Relaxed structures: amorphous SiO2/HfO2 with an oxide layer of 75% Ti and 25% Po

Each slab has the added oxide between SiO2 below and HfO2 above. Learned potentials melted, quenched and relaxed it. DFT then relaxed only its middle, for up to 12 steps.

A slab (Hf24O112Po2Si24Ti6), relaxed in r2SCAN:
168
Lattice="10.5 0 0 0 10.5 0 0 0 29" pbc="T T F"
O 7.251 0.693 5.216
O 0.292 7.362 5.247
O 4.544 0.043 5.299
O 9.718 9.804 5.332
O 3.735 7.748 5.441
O 1.915 9.595 5.371
O 5.562 2.706 5.689
O 0.119 4.393 5.664
Si 0.486 8.895 5.816
Si 3.477 9.357 5.822
Si 8.717 0.44 5.948
Si 5.759 1.071 5.853
O 9.642 1.796 5.946
O 4.323 5.068 5.946
Si 0.344 5.976 6.143
Si 3.5 6.407 6.403
Si 5.507 4.121 6.561
O 1.92 6.02 6.621
Si 10.071 3.192 6.658
O 6.832 5.11 6.693
O 9.479 6.137 7.073
O 5.866 0.78 7.449
O 8.721 3.647 7.423
O 3.595 9.379 7.45
O 8.28 10.356 7.419
O 0.529 8.757 7.45
Si 8.234 5.179 7.56
O 4.152 6.838 7.83
O 6.113 8.684 7.835
O 0.654 3.058 7.875
O 5.189 3.599 8.069
Si 6.819 10.139 8.102
Si 4.563 8.34 8.254
O 0.574 0.648 8.446
Si 0.458 9.596 8.822
Si 0.996 2.062 9.032
O 8.024 5.601 9.091
O 2.563 1.966 9.179
Si 5.395 3.869 9.661
O 6.949 10.223 9.734
O 4.385 8.426 9.85
O 9.738 9.231 9.788
O 1.765 9.318 9.788
O 5.638 5.432 9.981
O 0.333 2.583 10.441
Si 7.104 6.049 10.355
O 7.021 7.659 10.371
O 6.529 3.012 10.511
O 4.12 3.327 10.464
O 4.026 0.457 10.61
Si 3.385 1.909 10.554
Ti 3.188 9.269 10.88
Si 7.015 9.137 10.96
Si 9.918 9.036 11.414
O 1.637 4.652 11.706
O 10.394 7.549 11.704
Si 1.157 3.122 11.789
O 7.646 5.518 11.751
O 2.44 2.108 11.884
O 8.369 9.391 11.851
O 2.522 7.815 11.983
Si 6.287 2.899 12.144
O 5.912 9.365 12.109
O 0.194 10.253 12.189
Po 9.162 1.33 12.44
Ti 1.01 6.282 12.465
O 5.664 1.438 12.56
O 7.759 3.087 12.805
O 5.292 4.012 12.755
O 3.611 9.867 12.864
O 0.191 2.596 13.015
O 10.143 5.289 13.05
Si 5.181 10.451 13.058
O 4.307 6.456 13.335
Ti 8.428 5.106 13.423
Ti 3.14 7.821 13.714
Si 4.739 5.004 13.886
O 1.711 6.797 14.103
O 8.253 6.778 14.142
O 8.638 1.013 14.29
Po 2.24 0.608 14.548
O 5.291 10.384 14.656
O 3.536 4.338 14.757
O 5.962 5.221 14.944
O 8.708 4.188 15.01
O 2.447 9.158 15.167
O 0.459 0.256 15.304
O 7.63 8.914 15.48
Si 8.231 7.455 15.573
Hf 8.618 2.443 15.726
O 5.054 7.568 15.768
O 2.765 1.872 16.205
Si 5.781 6.205 16.245
O 9.689 7.496 16.371
Hf 5.914 9.406 16.377
Hf 3.325 3.854 16.64
Hf 0.504 9.178 16.624
O 6.924 2.532 16.667
O 7.346 6.557 16.681
O 10.147 2.482 16.994
O 4.932 5.274 17.341
O 4.885 0.451 17.415
O 1.875 4.728 17.542
O 7.32 10.391 17.58
O 9.844 10.351 17.636
O 2.002 9.981 17.782
O 5.543 8.431 18.138
Hf 3.178 1.054 18.196
Hf 6.384 1.566 18.269
O 4.336 2.882 18.257
Hf 9.423 6.65 18.371
O 0.603 7.942 18.425
Ti 10.393 1.629 18.528
O 8.512 4.798 18.528
O 1.692 2.315 18.786
O 8.459 1.766 18.93
O 8.341 7.993 19.17
Hf 8.45 9.966 19.262
Hf 5.091 4.569 19.387
Hf 1.395 4.298 19.462
Hf 1.787 9.066 19.639
O 6.534 3.185 19.701
Ti 8.442 3.531 19.736
O 10.237 3.066 19.9
O 0.002 5.746 19.896
O 6.176 6.159 19.924
O 3.341 7.915 19.869
Hf 5.277 8.114 19.933
O 6.658 0.123 20.025
O 10.351 0.104 20
O 3.139 0.194 20.002
O 3.23 5.07 19.991
O 1.469 4.279 21.641
O 4.968 4.277 21.639
O 8.465 4.279 21.642
O 1.47 9.529 21.638
O 4.967 9.526 21.64
O 8.466 9.529 21.637
O 1.469 1.555 21.834
O 4.967 1.552 21.834
O 8.467 1.555 21.833
O 1.467 6.804 21.832
O 4.967 6.801 21.834
O 8.467 6.803 21.833
Hf 3.217 0.438 22.125
Hf 6.717 0.438 22.124
Hf 10.217 0.441 22.12
Hf 3.216 5.688 22.122
Hf 6.716 5.688 22.125
Hf 10.216 5.689 22.125
Hf 1.469 3.024 23.225
Hf 4.968 3.023 23.223
Hf 8.468 3.024 23.224
Hf 1.468 8.274 23.221
Hf 4.968 8.272 23.223
Hf 8.468 8.274 23.22
O 6.718 1.874 23.65
O 10.217 1.876 23.649
O 3.218 4.315 23.595
O 6.715 4.315 23.597
O 10.217 4.317 23.597
O 3.216 7.123 23.647
O 6.718 7.124 23.649
O 10.217 7.127 23.648
O 3.217 9.565 23.596
O 6.718 9.565 23.596
O 10.216 9.567 23.59
O 3.217 1.874 23.651

A slab (Hf24O112Po2Si24Ti6), relaxed in r2SCAN:
168
Lattice="10.5 0 0 0 10.5 0 0 0 29" pbc="T T F"
O 6.674 5.241 5.328
O 9.338 4.465 5.469
O 5.724 2.921 5.573
O 8.583 6.984 5.558
O 5.652 0.36 5.702
O 0.932 2.723 5.845
O 3.814 4.537 5.783
O 0.122 8.522 5.8
O 7.84 9.416 5.796
O 5.369 8.294 5.948
O 1.144 0.239 6.043
Si 5.435 4.437 6.027
Si 8.158 5.497 5.958
O 3.397 1.702 6.136
O 3.029 6.829 6.165
Si 9.041 8.372 6.214
Si 5.002 1.686 6.318
Si 0.051 3.935 6.423
Si 6.322 9.556 6.362
Si 1.845 1.586 6.545
O 1.177 5.092 6.645
Si 1.333 9.261 6.647
Si 2.759 5.348 6.746
O 2.973 9.179 6.689
Si 4.019 7.942 6.78
O 5.596 4.886 7.589
O 8.157 5.403 7.585
O 9.838 3.473 7.817
O 8.956 8.503 7.836
O 5.412 1.902 7.864
O 6.14 9.698 7.98
O 1.737 1.59 8.165
O 4.577 7.365 8.217
O 0.969 8.95 8.203
O 3.217 5.222 8.329
Si 8.679 4.283 8.636
Si 4.744 5.787 8.642
Si 9.995 9.21 8.848
O 9.903 0.354 8.898
O 7.448 3.324 9.094
Si 6.196 2.343 9.185
Si 0.781 1.128 9.389
Si 6.257 10.014 9.546
O 6.769 1.009 9.819
O 9.177 4.883 10.063
O 5.166 3.074 10.181
O 5.144 5.645 10.193
O 1.596 0.059 10.314
O 0.468 2.401 10.337
O 9.815 8.529 10.319
O 7.401 9.214 10.284
O 4.838 9.778 10.287
O 7.772 6.868 10.941
Si 5.477 4.343 11.117
Si 8.405 8.336 11.128
Si 8.308 5.412 11.331
O 7.004 4.485 11.659
Si 0.941 2.755 11.849
O 1.965 4.027 11.826
Si 4.707 9.928 11.902
Si 1.769 10.423 11.916
O 5.048 1 12.264
O 3.154 9.695 12.304
O 4.562 4.075 12.434
O 1.732 1.46 12.478
O 5.731 8.936 12.634
O 0.581 9.555 12.586
O 9.184 5.662 12.663
O 8.486 8.669 12.748
O 10.161 3.071 12.756
Si 3.046 4.514 12.916
O 3.251 6.118 13.145
O 7.657 1.79 13.244
Po 5.806 1.802 13.936
Ti 9.969 9.247 13.988
Si 9.066 6.018 14.236
Hf 6.73 8.637 14.325
Hf 9.255 2.506 14.389
O 2.692 3.986 14.394
O 10.037 0.606 14.505
O 7.545 6.619 14.676
O 10.171 7.14 14.656
O 5.663 0.018 14.836
O 4.396 7.993 14.815
Ti 3.699 6.341 14.898
O 9.11 4.6 15.043
O 0.889 9.166 15.278
O 8.452 9.266 15.254
O 0.572 2.557 15.621
O 5.107 5.454 15.647
O 7.607 2.312 15.749
O 2.011 6.123 15.798
O 3.042 0.637 15.987
Hf 0.936 0.585 16.094
Ti 1.63 4.096 16.069
O 6.323 8.801 16.331
Hf 4.322 9.393 16.303
Ti 0.949 7.601 16.354
Po 7.002 5.342 16.542
O 3.017 3.578 16.984
O 2.439 8.64 17.021
O 9.846 7.872 17.32
Hf 8.097 9.081 17.288
O 9.964 0.028 17.385
Ti 7.308 2.185 17.498
O 5.541 2.804 17.518
O 0.56 4.321 17.584
Hf 3.503 1.806 17.671
O 7.406 6.964 17.687
O 4.579 7.705 17.739
O 4.756 0.189 17.845
O 7.417 0.407 17.947
O 8.322 3.674 17.947
O 1.641 1.207 18.139
O 1.339 6.714 18.34
O 6.136 5.083 18.735
Hf 2.904 7.826 18.932
Hf 9.918 3.967 19.061
Hf 5.766 7.073 19.192
O 6.818 8.826 19.225
Hf 0.198 0.29 19.261
Hf 10.325 7.542 19.296
Hf 5.914 0.037 19.437
Ti 5.552 3.435 19.427
O 1.336 9.061 19.524
O 6.722 2.136 19.673
O 9.704 2.076 19.725
O 4.018 2.332 19.66
O 9.29 9.27 19.696
O 9.372 5.781 19.766
O 3.937 6.181 19.761
O 4.224 9.186 19.858
O 0.074 0.459 21.399
O 5.322 0.451 21.394
O 0.067 3.968 21.396
O 5.316 3.954 21.389
O 5.324 7.449 21.397
O 0.075 7.473 21.406
O 2.793 0.457 21.591
O 8.043 0.458 21.595
O 2.787 3.957 21.582
O 8.039 3.963 21.589
O 2.793 7.46 21.594
O 8.045 7.462 21.601
Hf 3.903 2.208 21.871
Hf 9.153 2.212 21.876
Hf 3.907 5.706 21.872
Hf 9.157 5.712 21.885
Hf 3.908 9.208 21.878
Hf 9.161 9.212 21.89
Hf 1.32 0.461 22.984
Hf 6.569 0.455 22.982
Hf 1.319 3.961 22.979
Hf 6.565 3.956 22.977
Hf 1.325 7.462 22.989
Hf 6.57 7.455 22.986
O 0.019 2.22 23.35
O 5.268 2.207 23.348
O 2.463 2.211 23.401
O 7.71 2.209 23.401
O 0.026 5.716 23.359
O 2.469 5.707 23.4
O 5.272 5.7 23.351
O 7.715 5.705 23.41
O 0.025 9.22 23.37
O 2.468 9.212 23.406
O 5.273 9.204 23.355
O 7.715 9.209 23.412

A slab (Hf24O112Po2Si24Ti6), relaxed in r2SCAN:
168
Lattice="10.5 0 0 0 10.5 0 0 0 29" pbc="T T F"
O 9.456 5.36 5.278
O 6.75 5.894 5.299
O 4.896 7.964 5.273
O 4.37 0.25 5.574
O 0.571 7.324 5.574
O 1.628 4.806 5.66
O 4.18 5.397 5.732
O 2.514 9.02 5.675
Si 5.356 6.507 5.893
O 6.089 2.103 6.04
O 3.513 2.834 6.019
Si 0.357 5.767 6.013
Si 4.083 9.208 5.998
O 0.042 10.028 6.028
Si 8.049 5.33 6.104
Si 1.043 8.726 6.234
Si 3.06 4.377 6.332
Si 4.574 1.642 6.392
O 7.927 3.803 6.613
O 8.487 1.21 6.81
Si 7.349 2.369 7.021
Si 9.803 0.37 7.232
O 8.207 6.273 7.425
O 5.62 6.753 7.475
O 0.142 5.611 7.634
O 4.476 9.098 7.579
O 1.114 8.47 7.827
O 0.369 1.413 7.936
O 4.504 1.344 7.997
O 2.906 4.525 7.956
Si 4.758 7.742 8.413
O 9.441 9.755 8.361
Si 9.351 6.058 8.539
O 6.78 2.412 8.557
O 3.315 7.041 8.579
Si 0.017 8.71 8.984
Si 5.653 1.379 9.148
Si 2.89 5.614 9.202
O 9.606 7.423 9.304
O 6.553 0.042 9.515
Si 0.702 1.854 9.455
O 8.835 4.94 9.55
O 2.287 1.66 9.678
O 0.373 3.385 9.86
O 5.398 8.003 9.851
O 1.665 6.172 10.163
O 3.975 5.076 10.295
O 10.294 0.891 10.41
O 0.909 8.78 10.365
O 4.788 1.696 10.489
Si 9.59 4.05 10.657
Si 3.233 1.748 10.983
Si 7.003 9.942 10.952
O 8.633 2.796 11.056
Si 1.722 7.559 11.081
O 7.674 8.486 11.245
O 3.262 8.092 11.347
Si 4.845 8.224 11.361
Si 9.28 1.41 11.579
O 7.983 0.446 11.743
O 5.497 9.748 11.739
O 3.063 3.145 11.805
Si 3.932 4.529 11.828
O 2.652 0.64 12.035
O 9.956 4.868 11.955
O 5.423 4.296 12.357
O 5.666 7.278 12.39
O 1.185 7.182 12.566
Si 7.238 7.76 12.675
O 10.195 1.6 12.896
O 3.166 5.493 12.881
O 8.174 6.605 13.202
O 5.923 1.683 13.418
Si 1.828 6.103 13.611
Po 1.59 1.341 13.687
Ti 6.269 3.443 13.738
Ti 9.234 5.15 13.697
O 8.043 3.803 13.755
O 7.117 8.98 13.78
Ti 5.734 10.45 13.806
O 0.79 4.937 14.058
O 4.049 10.148 14.226
O 0.945 10.205 14.535
O 2.269 6.678 15.066
O 5.431 3.928 15.232
O 9.451 5.309 15.536
O 6.139 10.492 15.626
Po 4.12 5.597 15.799
Ti 7.406 8.801 15.807
O 9.014 8.097 15.952
O 2.434 1.121 16.145
O 6.134 7.617 16.08
O 9.688 1.279 16.237
O 2.632 4.327 16.24
Ti 0.641 5.136 16.154
Hf 4.174 10.434 16.278
Ti 0.586 0.259 16.405
O 0.487 3.612 17.123
O 0.412 9.335 17.54
O 0.43 6.354 17.613
O 4.267 9.085 17.643
O 4.417 6.272 17.726
O 7.544 9.115 17.731
O 4.459 1.212 17.788
Hf 2.572 2.614 17.922
O 7.737 3.741 17.885
O 7.637 1.27 17.988
O 4.365 3.664 18.016
Hf 9.39 7.836 17.977
O 0.847 1.306 18.119
Hf 9.392 2.447 18.07
O 7.696 6.606 18.11
Hf 5.908 7.765 18.231
Hf 6.076 2.64 18.418
O 2.255 4.064 19.25
O 9.678 4.057 19.44
Hf 7.872 5.127 19.438
Hf 4.161 5.17 19.482
Hf 0.775 5.426 19.466
O 9.4 9.23 19.543
Hf 0.685 10.307 19.493
Hf 4.116 10.377 19.5
Hf 7.667 10.413 19.453
O 5.913 9.285 19.646
O 2.411 9.409 19.643
O 9.43 1.308 19.849
O 2.747 1.487 19.789
O 6.071 4.095 19.796
O 2.519 6.451 19.947
O 5.781 6.598 19.89
O 9.55 6.611 19.873
O 5.977 1.332 19.954
O 0.733 0.191 21.561
O 4.243 0.191 21.563
O 7.734 0.189 21.566
O 0.733 5.441 21.562
O 4.24 5.442 21.564
O 7.734 5.438 21.565
O 0.732 2.714 21.754
O 4.235 2.716 21.756
O 7.732 2.714 21.762
O 0.735 7.965 21.754
O 4.237 7.966 21.757
O 7.735 7.964 21.759
Hf 2.485 1.602 22.045
Hf 9.482 1.599 22.048
Hf 5.986 6.849 22.049
Hf 2.485 6.852 22.046
Hf 9.484 6.85 22.047
Hf 5.984 1.598 22.051
Hf 0.734 4.185 23.143
Hf 4.235 4.185 23.146
Hf 7.733 4.185 23.149
Hf 0.736 9.435 23.144
Hf 4.238 9.435 23.146
Hf 7.737 9.434 23.148
O 2.486 0.228 23.514
O 5.985 0.225 23.524
O 9.485 0.227 23.521
O 2.483 5.478 23.515
O 5.984 5.475 23.523
O 9.483 5.477 23.52
O 2.483 3.038 23.57
O 5.981 3.035 23.576
O 9.485 3.037 23.573
O 2.486 8.288 23.571
O 5.986 8.284 23.575
O 9.488 8.287 23.572

A slab (Hf24O112Po2Si24Ti6), relaxed in r2SCAN:
168
Lattice="10.5 0 0 0 10.5 0 0 0 29" pbc="T T F"
O 3.771 7.743 5.287
O 9.585 5.311 5.39
O 9.465 2.635 5.513
O 9.933 0.17 5.565
O 1.26 6.575 5.564
O 5.697 9.625 5.567
O 1.648 9.165 5.664
O 7.476 1.032 5.927
O 9.752 8.157 5.943
Si 2.315 7.725 5.983
Si 10.224 6.617 6.128
O 6.062 6.858 6.058
Si 5.131 8.196 6.074
Si 9.016 1.282 6.281
O 4.958 1.707 6.264
Si 9.757 3.975 6.318
Si 0.182 9.459 6.28
Si 6.038 0.501 6.39
O 5.662 4.224 6.632
O 0.708 3.971 7.035
Si 4.71 3.021 7.202
O 3.136 3.356 7.23
Si 5.891 5.716 7.232
O 8.655 4.036 7.507
O 2.402 7.455 7.593
O 4.741 8.423 7.644
O 9.818 6.382 7.7
O 6.136 0.165 7.95
O 9.345 1.273 7.902
O 0.458 9.829 7.856
Si 1.774 3.389 8.1
O 4.539 5.926 8.123
O 7.151 5.95 8.221
Si 8.667 5.42 8.341
Si 3.788 7.325 8.4
O 1.317 1.88 8.531
Si 0.189 0.711 8.69
O 5.104 2.772 8.746
O 1.968 4.36 9.423
Si 6.432 10.241 9.47
O 7.816 9.39 9.629
O 8.899 5.018 9.862
O 3.57 7.514 9.962
O 5.152 9.493 10.112
Si 5.139 2.084 10.183
O 10.47 0.488 10.258
O 6.457 1.156 10.305
O 3.7 1.255 10.453
O 9.498 7.357 10.758
Si 8.411 8.555 10.921
Si 1.847 4.608 11.048
Si 4.056 8.68 10.96
Si 9.438 5.764 11.175
O 0.401 5.169 11.433
O 4.816 3.039 11.499
O 7.122 7.789 11.47
O 2.65 9.312 11.521
Si 3.394 2.204 11.747
O 2.064 3.099 11.676
Si 10 0.433 11.802
O 2.869 5.553 11.908
O 9.044 9.641 11.934
O 4.776 8.223 12.321
O 9.339 1.769 12.424
O 8.516 5.372 12.425
Si 6.218 7.675 12.79
O 0.783 0.371 12.854
O 3.331 1.394 13.171
O 6.089 6.097 13.182
Po 2.243 9.54 13.505
Si 7.464 5.285 13.655
O 0.764 8.297 13.947
O 6.947 3.797 14.029
Po 3.048 5.588 14.036
O 6.915 8.496 13.973
Ti 10.151 2.006 14.091
O 1.061 5.77 14.413
O 3.588 7.524 14.379
O 1.512 2.853 14.472
Si 2.94 2.065 14.647
O 4.092 3.167 14.857
O 9.609 3.479 14.891
O 8.086 6.117 14.89
O 9.722 0.791 15.296
Ti 5.899 3.181 15.395
Ti 0.47 7.457 15.623
O 5.144 9.616 15.607
O 2.678 0.904 15.709
Hf 7.543 7.827 15.714
Hf 0.666 4.175 15.948
O 6.151 1.475 15.98
O 9.487 8.533 16.005
Ti 4.157 8.206 16.116
O 5.677 7.085 16.223
O 2.125 7.813 16.338
O 2.488 5.063 16.372
O 5.931 4.419 16.619
O 10.192 5.839 16.55
Hf 9.176 0.078 17.098
Ti 5.587 0.16 17.106
O 7.341 9.514 17.108
O 1.003 2.706 17.416
O 3.782 9.789 17.512
O 8.123 1.624 17.746
Hf 2.411 0.915 17.834
O 7.779 6.894 17.85
O 0.632 10.39 17.757
O 4.316 1.766 17.869
O 4.092 7.372 17.919
Hf 2.303 6.298 18.003
Hf 5.676 5.896 18.058
O 0.482 7.523 18.051
Ti 9.572 6.108 18.386
O 9.119 4.338 18.732
O 3.861 4.99 18.681
O 0.913 5.183 18.963
O 9.173 9.669 19.111
O 5.843 9.763 19.054
O 6.261 4.308 19.162
Hf 7.509 8.531 19.22
Hf 7.736 2.841 19.252
Hf 4.447 3.156 19.325
Hf 0.535 3.28 19.325
Hf 4.046 8.821 19.4
Hf 0.614 8.98 19.38
O 2.402 10.065 19.546
O 2.396 2.303 19.641
O 5.905 7.231 19.777
O 2.412 7.457 19.822
O 6 1.938 19.892
O 9.539 2.054 19.904
O 9.323 7.204 19.876
O 0.678 3.243 21.467
O 4.183 3.242 21.461
O 7.682 3.243 21.464
O 0.683 8.494 21.477
O 4.184 8.495 21.477
O 7.686 8.497 21.478
O 0.682 0.716 21.664
O 4.182 0.715 21.663
O 7.682 0.716 21.671
O 0.684 5.968 21.665
O 4.184 5.968 21.66
O 7.683 5.971 21.666
Hf 2.432 1.832 21.947
Hf 5.932 1.831 21.949
Hf 9.431 1.834 21.953
Hf 2.434 7.085 21.958
Hf 5.933 7.086 21.957
Hf 9.434 7.086 21.959
Hf 4.182 4.495 23.046
Hf 7.681 4.495 23.049
Hf 0.682 4.497 23.051
Hf 4.182 9.749 23.061
Hf 7.682 9.748 23.064
Hf 0.682 9.75 23.06
O 2.433 3.204 23.416
O 5.931 3.201 23.418
O 9.429 3.203 23.424
O 2.432 8.456 23.431
O 5.934 8.453 23.433
O 9.435 8.456 23.434
O 2.432 0.399 23.482
O 5.929 0.397 23.485
O 9.433 0.399 23.485
O 2.434 5.644 23.479
O 5.93 5.643 23.478
O 9.432 5.644 23.479

A slab (Hf24O112Po2Si24Ti6), relaxed in r2SCAN:
168
Lattice="10.5 0 0 0 10.5 0 0 0 29" pbc="T T F"
O 0.125 0.099 5.139
O 0.422 7.996 5.196
O 2.744 9.601 5.346
O 8.546 9.056 5.442
O 8.246 1.367 5.563
Si 1.164 9.407 5.604
O 7.656 3.997 5.747
O 8.871 6.288 5.706
Si 9.131 0.048 5.845
Si 9.46 7.758 5.926
O 4.395 0.877 6.295
O 6.388 6.367 6.283
O 4.925 8.612 6.36
Si 7.702 5.45 6.482
Si 3.871 9.848 6.53
Si 7.792 2.586 6.553
O 3.899 6.18 7.003
Si 5.206 7.167 7.043
O 3.931 3.467 7.107
O 6.352 2.299 7.206
O 1.158 9.436 7.216
Si 4.771 2.083 7.339
O 9.299 10.493 7.475
O 9.624 7.905 7.562
O 8.867 2.793 7.764
Si 3.706 4.853 7.939
Si 10.282 9.322 8.022
O 7.91 5.144 8.087
O 3.472 9.816 8.118
O 2.251 5.004 8.637
O 5.641 7.363 8.608
O 4.45 1.598 8.852
Si 8.786 3.986 8.875
O 10.222 4.586 9.258
O 4.679 5.064 9.253
Si 4.006 0.148 9.419
O 1.07 6.927 9.636
O 0.043 9.378 9.598
Si 1.103 5.311 9.678
Si 5.37 6.402 9.878
O 5.314 9.896 9.986
O 8.032 3.371 10.188
Si 0.318 8.052 10.477
O 2.929 0.319 10.628
O 6.595 5.827 10.765
O 9.387 7.371 10.85
O 4.712 7.498 10.916
O 1.51 4.819 11.143
Si 5.534 8.884 11.225
O 7.153 8.627 11.378
Si 7.675 2.842 11.693
O 1.134 8.505 11.796
O 6.586 1.654 11.881
O 2.889 2.648 11.861
O 0.76 1.094 12.015
Si 2.394 1.084 11.96
Si 8.394 7.825 12.024
O 9.017 2.33 12.404
Si 2.057 3.956 12.377
Si 6.678 5.585 12.374
O 7.119 4.072 12.598
O 5.06 9.638 12.568
O 7.819 6.608 12.924
Si 10.432 2.043 13.056
O 9.419 8.516 13.121
O 0.796 3.404 13.235
O 5.342 5.991 13.163
Ti 6.05 0.521 13.253
O 2.972 4.922 13.273
Si 0.567 8.259 13.294
O 2.836 0.506 13.416
O 0.916 6.719 13.672
O 7.501 10.115 13.793
Si 4.21 5.43 14.17
O 10.266 1.324 14.515
O 1.031 9.22 14.47
O 5.486 1.242 14.803
O 4.867 4.191 14.946
Ti 2.07 0.191 15.094
O 9.93 5.102 15.147
O 3.719 6.633 15.191
Po 7.901 8.777 15.229
O 5.925 8.38 15.475
Po 1.099 6.092 15.638
O 2.637 1.954 15.787
Hf 4.509 2.55 15.883
O 2.088 4.405 15.907
Ti 9.785 1.218 16.325
O 3.101 9.831 16.262
O 8.092 10.394 16.433
O 7.76 3.409 16.508
O 7.931 6.496 16.501
Ti 8.825 4.928 16.566
Ti 4.697 7.532 16.573
O 0.663 0.133 16.733
O 0.065 2.678 16.937
O 5.366 6.123 17.377
Hf 1.923 3.249 17.643
O 4.176 3.276 17.784
O 10.42 5.38 17.755
O 6.014 1.394 17.982
O 3.427 8.047 18.066
O 6.011 8.566 18.074
Hf 2.121 9.901 18.126
O 0.897 8.191 18.226
O 8.721 1.369 18.258
O 8.51 8.487 18.263
O 2.644 1.38 18.414
Hf 7.339 2.939 18.42
O 2.588 5.133 18.433
Hf 7.219 6.836 18.443
O 8.039 4.898 18.514
Hf 7.266 10.218 18.51
Ti 1.941 6.753 18.927
O 0.588 3.236 19.433
Hf 4.442 1.641 19.477
O 0.512 10.297 19.536
Hf 4.422 4.877 19.559
O 5.816 3.38 19.691
Hf 9.796 4.934 19.667
Hf 4.704 8.488 19.733
Hf 9.911 8.473 19.688
Hf 10.059 1.529 19.799
O 5.733 6.581 19.846
O 5.732 10.297 19.883
O 3.214 9.951 19.967
O 0.568 6.589 20.114
O 8.555 6.754 20.122
O 8.602 3.114 20.157
O 3.318 3.242 20.22
O 3.261 6.779 20.216
O 8.523 10.18 20.18
O 4.426 1.442 21.798
O 9.679 1.444 21.81
O 4.427 4.949 21.803
O 9.678 4.946 21.811
O 4.426 8.442 21.8
O 9.679 8.441 21.81
O 1.9 1.442 21.996
O 7.151 1.443 22
O 1.897 4.946 21.99
O 7.152 4.944 22
O 1.896 8.44 21.996
O 7.151 8.444 22.003
Hf 3.016 3.195 22.278
Hf 8.269 3.193 22.29
Hf 3.017 6.693 22.283
Hf 8.269 6.695 22.294
Hf 3.014 10.191 22.28
Hf 8.267 10.194 22.292
Hf 0.434 1.442 23.391
Hf 5.677 1.442 23.384
Hf 0.435 4.943 23.392
Hf 5.681 4.944 23.388
Hf 0.432 8.441 23.394
Hf 5.676 8.443 23.389
O 1.581 3.196 23.807
O 4.384 3.194 23.752
O 6.825 3.193 23.812
O 9.638 3.193 23.765
O 1.581 6.689 23.814
O 4.383 6.702 23.761
O 6.824 6.692 23.816
O 9.636 6.699 23.771
O 1.582 10.19 23.813
O 4.383 10.195 23.753
O 6.825 10.194 23.816
O 9.64 10.195 23.763
